Relaxed structures: P63mc BeO(0001)A on P63/mmc LiO(0001)

8 cells of BeO(0001)A on 6 of LiO(0001), with [11-20] along [01-10]; the film is strained by −0.1% and −0.1% in the plane and +0.1% along its normal. The learned potential PET-MAD placed the film on the substrate, for up to three pairs of terminations. DFT then relaxed up to 6 Å on each side of the interface, with the rest of the substrate held and the rest of the film rigid, and the same atoms of each slab alone.

The strained slab of P63mc BeO(0001)A alone (72 Be and 72 O atoms), relaxed in r2SCAN+rVV10:
144
Lattice="-4.6507 -2.6851 0 4.6507 -8.0552 0 0 0 32" pbc="T T F"
Be 0.863 -9.128 6.857
Be 3.124 -7.823 6.857
Be 0.863 -6.518 6.857
Be -1.527 -5.138 6.857
Be -3.787 -3.833 6.857
Be 0.863 -3.758 6.857
O 0.067 -10.508 7.015
O 0.067 -5.138 7.015
O 2.364 -9.117 7.056
O 0.123 -7.823 7.056
O 2.364 -6.529 7.056
O -2.287 -6.431 7.056
O -2.287 -3.844 7.056
O 0.122 -2.453 7.056
Be 2.41 -9.197 8.655
Be 0.03 -7.823 8.655
Be -2.241 -6.512 8.655
Be 2.41 -6.449 8.655
Be -2.241 -3.764 8.655
Be 0.03 -2.453 8.655
Be 0.067 -10.508 8.764
Be 0.066 -5.138 8.764
O 0.837 -9.172 9.235
O 3.175 -7.823 9.235
O 0.838 -6.474 9.235
O -1.476 -5.138 9.234
O -3.813 -3.789 9.235
O 0.838 -3.802 9.235
O -1.484 -7.823 9.25
O -1.484 -2.452 9.25
Be 0.842 -9.165 10.878
Be -1.484 -7.822 10.878
Be 3.167 -7.822 10.878
Be 0.842 -6.48 10.878
Be -1.484 -5.137 10.878
Be -3.809 -3.795 10.878
Be 0.842 -3.795 10.878
Be -1.484 -2.452 10.878
O 0.066 -10.507 11.411
O 2.392 -9.165 11.411
O 0.066 -7.822 11.411
O -2.259 -6.48 11.411
O 2.392 -6.48 11.411
O 0.066 -5.137 11.411
O -2.259 -3.795 11.411
O 0.066 -2.452 11.411
Be 0.066 -10.507 13.063
Be 2.392 -9.165 13.063
Be 0.066 -7.822 13.063
Be -2.259 -6.48 13.063
Be 2.392 -6.48 13.063
Be 0.066 -5.137 13.063
Be -2.259 -3.795 13.063
Be 0.066 -2.452 13.063
O 0.842 -9.165 13.597
O -1.484 -7.822 13.597
O 3.167 -7.822 13.597
O 0.842 -6.48 13.597
O -1.484 -5.137 13.597
O -3.809 -3.795 13.597
O 0.842 -3.795 13.597
O -1.484 -2.452 13.597
Be 0.842 -9.165 15.249
Be -1.484 -7.822 15.249
Be 3.167 -7.822 15.249
Be 0.842 -6.48 15.249
Be -1.484 -5.137 15.249
Be -3.809 -3.795 15.249
Be 0.842 -3.795 15.249
Be -1.484 -2.452 15.249
O 0.066 -10.507 15.783
O 2.392 -9.165 15.783
O 0.066 -7.822 15.783
O -2.259 -6.48 15.783
O 2.392 -6.48 15.783
O 0.066 -5.137 15.783
O -2.259 -3.795 15.783
O 0.066 -2.452 15.783
Be 0.066 -10.507 17.436
Be 2.392 -9.165 17.436
Be 0.066 -7.822 17.436
Be -2.259 -6.48 17.436
Be 2.392 -6.48 17.436
Be 0.066 -5.137 17.436
Be -2.259 -3.795 17.436
Be 0.066 -2.452 17.436
O 0.842 -9.165 17.969
O -1.484 -7.822 17.969
O 3.167 -7.822 17.969
O 0.842 -6.48 17.969
O -1.484 -5.137 17.969
O -3.809 -3.795 17.969
O 0.842 -3.795 17.969
O -1.484 -2.452 17.969
Be 0.842 -9.165 19.622
Be -1.484 -7.822 19.622
Be 3.167 -7.822 19.622
Be 0.842 -6.48 19.622
Be -1.484 -5.137 19.622
Be -3.809 -3.795 19.622
Be 0.842 -3.795 19.622
Be -1.484 -2.452 19.622
O 0.066 -10.507 20.155
O 2.392 -9.165 20.155
O 0.066 -7.822 20.155
O -2.259 -6.48 20.155
O 2.392 -6.48 20.155
O 0.066 -5.137 20.155
O -2.259 -3.795 20.155
O 0.066 -2.452 20.155
Be 0.068 -10.496 21.806
Be 2.385 -9.163 21.805
Be 0.071 -7.823 21.806
Be -2.265 -6.478 21.805
Be 2.394 -6.468 21.77
Be 0.068 -5.126 21.806
Be -2.256 -3.783 21.77
Be 0.071 -2.453 21.806
O -1.479 -7.815 22.309
O 3.16 -7.817 22.3
O 0.845 -6.475 22.305
O -1.49 -5.131 22.3
O -3.806 -3.79 22.305
O -1.479 -2.445 22.309
O 0.841 -9.16 22.426
O 0.841 -3.79 22.426
Be -1.528 -7.901 23.919
Be 3.12 -7.72 23.91
Be 0.953 -6.473 23.916
Be -1.531 -5.035 23.91
Be -3.697 -3.788 23.916
Be -1.528 -2.531 23.919
Be 0.852 -9.161 24.181
Be 0.852 -3.791 24.181
O 2.394 -6.466 24.41
O -2.256 -3.781 24.41
O 0.029 -10.581 24.567
O 2.49 -9.151 24.581
O 0.023 -7.729 24.573
O -2.161 -6.466 24.581
O 0.029 -5.211 24.567
O 0.023 -2.359 24.573
Be -0.702 -6.47 25.139
Be -0.702 -1.1 25.139

The interface (72 Be, 60 Li and 132 O atoms), relaxed in r2SCAN+rVV10:
264
Lattice="-4.6507 -2.6851 0 4.6507 -8.0552 0 0 0 53.76" pbc="T T F"
Li 3.07 -5.391 7.421
Li 1.52 -2.706 7.421
Li -0.031 -0.021 7.421
O -0.042 -8.979 7.996
O -1.592 -6.294 7.996
O -3.142 -3.609 7.996
O 1.618 -6.23 8.152
O 0.068 -3.545 8.152
O -1.482 -0.86 8.152
Li 1.644 -9.789 8.682
Li 0.094 -7.104 8.682
Li -1.456 -4.419 8.682
Li 3.018 -7.21 8.903
Li 1.468 -4.525 8.903
Li -0.083 -1.84 8.903
O -0.026 -8.964 9.523
O -1.576 -6.279 9.523
O -3.126 -3.594 9.523
O 1.567 -6.256 9.678
O 0.017 -3.571 9.678
O -1.533 -0.886 9.678
Li -1.541 -8.051 10.696
Li 1.537 -8.062 10.711
Li -3.091 -5.366 10.696
Li -0.013 -5.377 10.711
Li -4.641 -2.681 10.696
Li -1.563 -2.692 10.711
O 0 -7.16 11.816
O 3.1 -7.16 11.816
O -1.55 -4.475 11.816
O 1.55 -4.475 11.816
O -3.1 -1.79 11.816
O 0 -1.79 11.816
Li 0 -8.95 12.586
Li -1.55 -6.265 12.586
Li 1.55 -6.265 12.586
Li -3.1 -3.58 12.586
Li 0 -3.58 12.586
Li -1.55 -0.895 12.586
O 0 -7.16 13.356
O 3.1 -7.16 13.356
O -1.55 -4.475 13.356
O 1.55 -4.475 13.356
O -3.1 -1.79 13.356
O 0 -1.79 13.356
Li 1.55 -8.055 14.476
Li 0 -5.37 14.476
Li 3.1 -5.37 14.476
Li -1.55 -2.685 14.476
Li 1.55 -2.685 14.476
Li 0 0 14.476
O 0 -8.95 15.597
O -1.55 -6.265 15.597
O 1.55 -6.265 15.597
O -3.1 -3.58 15.597
O 0 -3.58 15.597
O -1.55 -0.895 15.597
Li 0 -7.16 16.367
Li 3.1 -7.16 16.367
Li -1.55 -4.475 16.367
Li 1.55 -4.475 16.367
Li -3.1 -1.79 16.367
Li 0 -1.79 16.367
O 0 -8.95 17.137
O -1.55 -6.265 17.137
O 1.55 -6.265 17.137
O -3.1 -3.58 17.137
O 0 -3.58 17.137
O -1.55 -0.895 17.137
Li 1.55 -8.055 18.258
Li 0 -5.37 18.258
Li 3.1 -5.37 18.258
Li -1.55 -2.685 18.258
Li 1.55 -2.685 18.258
Li 0 0 18.258
O 0 -7.16 19.378
O 3.1 -7.16 19.378
O -1.55 -4.475 19.378
O 1.55 -4.475 19.378
O -3.1 -1.79 19.378
O 0 -1.79 19.378
Li 0 -8.95 20.148
Li -1.55 -6.265 20.148
Li 1.55 -6.265 20.148
Li -3.1 -3.58 20.148
Li 0 -3.58 20.148
Li -1.55 -0.895 20.148
O 0.002 -7.16 20.907
O 3.098 -7.162 20.913
O -1.553 -4.477 20.903
O 1.55 -4.48 20.906
O -3.099 -1.789 20.907
O -0.004 -1.788 20.907
Li 0.018 -5.368 22.05
Li 3.098 -5.382 22.049
Li 1.509 -2.711 22.024
Li 1.544 -8.062 22.079
Li 4.641 -8.054 22.05
Li -1.538 -2.673 22.051
O -0.003 -8.955 23.104
O -1.542 -6.272 23.123
O -3.099 -3.575 23.124
O -0.012 -3.591 23.09
O 1.521 -6.27 23.308
O -1.565 -0.923 23.306
Li -1.623 -4.522 23.794
Li -0.09 -7.2 23.928
Li -3.175 -1.854 23.93
Li 3.164 -7.127 24.107
Li 1.641 -4.442 24.068
Li 0.078 -1.735 24.068
O 0.043 -8.929 24.621
O -1.514 -6.21 24.646
O -3.029 -3.582 24.648
O -0.028 -3.602 24.594
O 1.459 -6.277 24.834
O -1.603 -0.975 24.833
Li 1.498 -8.088 25.418
Li -0.133 -5.253 25.429
Li -1.508 -2.869 25.428
O 1.405 -8.172 27.235
O -0.91 -4.129 27.16
Be 0.778 -9.351 28.196
Be 2.743 -8.217 28.198
Be -1.551 -5.321 28.169
Be 0.429 -4.179 28.184
Be 0.776 -7.079 28.288
Be -1.548 -3.046 28.293
Be 2.943 -5.462 28.605
O 2.166 -4.115 28.566
Be 0.622 -1.435 28.62
O -0.156 -0.092 28.602
O -0.06 -5.629 28.815
O -2.374 -1.62 28.837
O -0.194 -8.207 28.948
O 2.239 -6.803 28.947
O -2.505 -4.187 28.929
O -0.083 -2.786 28.936
Be -0.102 -5.557 30.45
Be -0.126 -8.2 30.546
Be 2.2 -6.857 30.546
Be -2.447 -4.175 30.54
Be 2.175 -4.129 30.467
Be -0.124 -2.832 30.543
Be -2.426 -1.53 30.462
Be -0.153 -0.097 30.454
O 0.654 -9.551 31.021
O 2.981 -8.209 31.021
O -1.671 -5.525 31.016
O 2.956 -5.482 31.041
O 0.656 -4.182 31.016
O 0.634 -1.457 31.031
O 0.655 -6.867 31.066
O -1.667 -2.845 31.066
Be 0.649 -9.542 32.686
Be 2.975 -8.2 32.686
Be 0.649 -6.857 32.686
Be -1.676 -5.515 32.686
Be 2.975 -5.514 32.686
Be 0.65 -4.172 32.686
Be -1.676 -2.829 32.686
Be 0.649 -1.487 32.686
O -0.126 -8.2 33.22
O 2.2 -6.857 33.22
O -0.126 -5.515 33.22
O -2.451 -4.172 33.22
O 2.2 -4.172 33.22
O -0.126 -2.829 33.22
O -2.451 -1.487 33.22
O -0.126 -0.144 33.22
Be -0.126 -8.2 34.872
Be 2.2 -6.857 34.872
Be -0.126 -5.515 34.872
Be -2.451 -4.172 34.872
Be 2.2 -4.172 34.872
Be -0.126 -2.829 34.872
Be -2.451 -1.487 34.872
Be -0.126 -0.144 34.872
O 0.649 -9.542 35.406
O 2.975 -8.2 35.406
O 0.649 -6.857 35.406
O -1.676 -5.515 35.406
O 2.975 -5.514 35.406
O 0.65 -4.172 35.406
O -1.676 -2.829 35.406
O 0.649 -1.487 35.406
Be 0.649 -9.542 37.058
Be 2.975 -8.2 37.058
Be 0.649 -6.857 37.058
Be -1.676 -5.515 37.058
Be 2.975 -5.514 37.058
Be 0.65 -4.172 37.058
Be -1.676 -2.829 37.058
Be 0.649 -1.487 37.058
O -0.126 -8.2 37.592
O 2.2 -6.857 37.592
O -0.126 -5.515 37.592
O -2.451 -4.172 37.592
O 2.2 -4.172 37.592
O -0.126 -2.829 37.592
O -2.451 -1.487 37.592
O -0.126 -0.144 37.592
Be -0.126 -8.2 39.244
Be 2.2 -6.857 39.244
Be -0.126 -5.515 39.244
Be -2.451 -4.172 39.244
Be 2.2 -4.172 39.244
Be -0.126 -2.829 39.244
Be -2.451 -1.487 39.244
Be -0.126 -0.144 39.244
O 0.649 -9.542 39.778
O 2.975 -8.2 39.778
O 0.649 -6.857 39.778
O -1.676 -5.515 39.778
O 2.975 -5.514 39.778
O 0.65 -4.172 39.778
O -1.676 -2.829 39.778
O 0.649 -1.487 39.778
Be 0.649 -9.542 41.43
Be 2.975 -8.2 41.43
Be 0.649 -6.857 41.43
Be -1.676 -5.515 41.43
Be 2.975 -5.514 41.43
Be 0.65 -4.172 41.43
Be -1.676 -2.829 41.43
Be 0.649 -1.487 41.43
O -0.126 -8.2 41.964
O 2.2 -6.857 41.964
O -0.126 -5.515 41.964
O -2.451 -4.172 41.964
O 2.2 -4.172 41.964
O -0.126 -2.829 41.964
O -2.451 -1.487 41.964
O -0.126 -0.144 41.964
Be -0.11 -8.171 43.599
Be 2.169 -6.856 43.599
Be -0.11 -5.542 43.599
Be -2.482 -4.171 43.599
Be 2.201 -4.171 43.603
Be -0.11 -2.801 43.599
Be -2.45 -1.486 43.603
Be -0.11 -0.171 43.599
O 0.651 -6.857 44.107
O 0.651 -1.487 44.107
O 0.666 -9.541 44.157
O 2.967 -8.212 44.157
O -1.684 -5.527 44.157
O 2.967 -5.501 44.158
O 0.666 -4.171 44.157
O -1.684 -2.816 44.158
Be 0.374 -9.54 45.736
Be 3.114 -7.96 45.734
Be 3.113 -5.752 45.737
Be -1.537 -5.275 45.734
Be 0.374 -4.169 45.736
Be -1.538 -3.067 45.737
Be 0.65 -6.855 45.849
Be 0.65 -1.485 45.849
O -0.125 -8.195 46.256
O 2.198 -6.857 46.255
O -0.124 -5.514 46.253
O -2.452 -4.172 46.255
O -0.125 -2.825 46.256
O -0.123 -0.144 46.253

The strained slab of P63mc BeO(0001)A alone (72 Be and 72 O atoms), relaxed in r2SCAN+rVV10:
144
Lattice="-4.6507 -2.6851 0 4.6507 -8.0552 0 0 0 33.6" pbc="T T F"
O 3.749 -6.872 7.261
O -0.901 -4.187 7.261
Be 0.418 -9.557 8.24
Be 3.09 -8.014 8.24
Be 3.09 -5.729 8.24
Be -1.561 -5.33 8.24
Be 0.418 -4.187 8.24
Be -1.56 -3.045 8.24
O 2.199 -4.187 8.566
O -2.451 -1.502 8.567
Be 0.649 -6.872 8.841
Be 0.649 -1.502 8.841
O -0.106 -8.18 9.02
O 2.159 -6.872 9.02
O -0.106 -5.564 9.02
O -2.491 -4.187 9.02
O -0.106 -2.809 9.02
O -0.106 -0.194 9.02
Be 2.199 -4.186 10.422
Be -2.451 -1.501 10.422
Be -0.135 -8.23 10.623
Be 2.217 -6.871 10.623
Be -0.135 -5.513 10.623
Be -2.433 -4.187 10.623
Be -0.135 -2.859 10.623
Be -0.135 -0.143 10.623
O 0.668 -9.557 11.112
O 2.965 -8.23 11.112
O -1.685 -5.546 11.112
O 2.965 -5.512 11.112
O 0.668 -4.186 11.112
O -1.686 -2.828 11.112
O 0.649 -6.872 11.152
O 0.649 -1.501 11.152
Be 0.649 -9.556 12.763
Be 2.974 -8.214 12.763
Be 0.649 -6.871 12.763
Be -1.676 -5.529 12.763
Be 2.974 -5.529 12.763
Be 0.649 -4.186 12.763
Be -1.676 -2.844 12.763
Be 0.649 -1.501 12.763
O -0.126 -8.214 13.297
O 2.199 -6.871 13.297
O -0.126 -5.529 13.297
O -2.451 -4.186 13.297
O 2.199 -4.186 13.297
O -0.126 -2.844 13.297
O -2.451 -1.501 13.297
O -0.126 -0.159 13.297
Be -0.126 -8.214 14.949
Be 2.199 -6.871 14.949
Be -0.126 -5.529 14.949
Be -2.451 -4.186 14.949
Be 2.199 -4.186 14.949
Be -0.126 -2.844 14.949
Be -2.451 -1.501 14.949
Be -0.126 -0.159 14.949
O 0.649 -9.556 15.483
O 2.974 -8.214 15.483
O 0.649 -6.871 15.483
O -1.676 -5.529 15.483
O 2.974 -5.529 15.483
O 0.649 -4.186 15.483
O -1.676 -2.844 15.483
O 0.649 -1.501 15.483
Be 0.649 -9.556 17.135
Be 2.974 -8.214 17.135
Be 0.649 -6.871 17.135
Be -1.676 -5.529 17.135
Be 2.974 -5.529 17.135
Be 0.649 -4.186 17.135
Be -1.676 -2.844 17.135
Be 0.649 -1.501 17.135
O -0.126 -8.214 17.669
O 2.199 -6.871 17.669
O -0.126 -5.529 17.669
O -2.451 -4.186 17.669
O 2.199 -4.186 17.669
O -0.126 -2.844 17.669
O -2.451 -1.501 17.669
O -0.126 -0.159 17.669
Be -0.126 -8.214 19.321
Be 2.199 -6.871 19.321
Be -0.126 -5.529 19.321
Be -2.451 -4.186 19.321
Be 2.199 -4.186 19.321
Be -0.126 -2.844 19.321
Be -2.451 -1.501 19.321
Be -0.126 -0.159 19.321
O 0.649 -9.556 19.855
O 2.974 -8.214 19.855
O 0.649 -6.871 19.855
O -1.676 -5.529 19.855
O 2.974 -5.529 19.855
O 0.649 -4.186 19.855
O -1.676 -2.844 19.855
O 0.649 -1.501 19.855
Be 0.649 -9.556 21.507
Be 2.974 -8.214 21.507
Be 0.649 -6.871 21.507
Be -1.676 -5.529 21.507
Be 2.974 -5.529 21.507
Be 0.649 -4.186 21.507
Be -1.676 -2.844 21.507
Be 0.649 -1.501 21.507
O -0.126 -8.214 22.041
O 2.199 -6.871 22.041
O -0.126 -5.529 22.041
O -2.451 -4.186 22.041
O 2.199 -4.186 22.041
O -0.126 -2.844 22.041
O -2.451 -1.501 22.041
O -0.126 -0.159 22.041
Be -0.11 -8.185 23.676
Be 2.169 -6.87 23.676
Be -0.11 -5.556 23.676
Be -2.482 -4.185 23.676
Be 2.201 -4.186 23.68
Be -0.11 -2.815 23.676
Be -2.45 -1.501 23.68
Be -0.11 -0.185 23.676
O 0.665 -9.555 24.234
O 2.967 -8.226 24.234
O 0.65 -6.871 24.184
O -1.684 -5.541 24.234
O 2.966 -5.515 24.235
O 0.665 -4.185 24.234
O -1.684 -2.83 24.235
O 0.65 -1.501 24.184
Be 0.374 -9.554 25.813
Be 3.114 -7.974 25.811
Be 3.112 -5.766 25.814
Be -1.537 -5.289 25.811
Be 0.374 -4.184 25.813
Be -1.538 -3.081 25.814
Be 0.65 -6.87 25.926
Be 0.65 -1.499 25.926
O -0.125 -8.209 26.334
O 2.198 -6.871 26.332
O -0.124 -5.529 26.33
O -2.453 -4.186 26.332
O -0.125 -2.839 26.334
O -0.124 -0.159 26.33
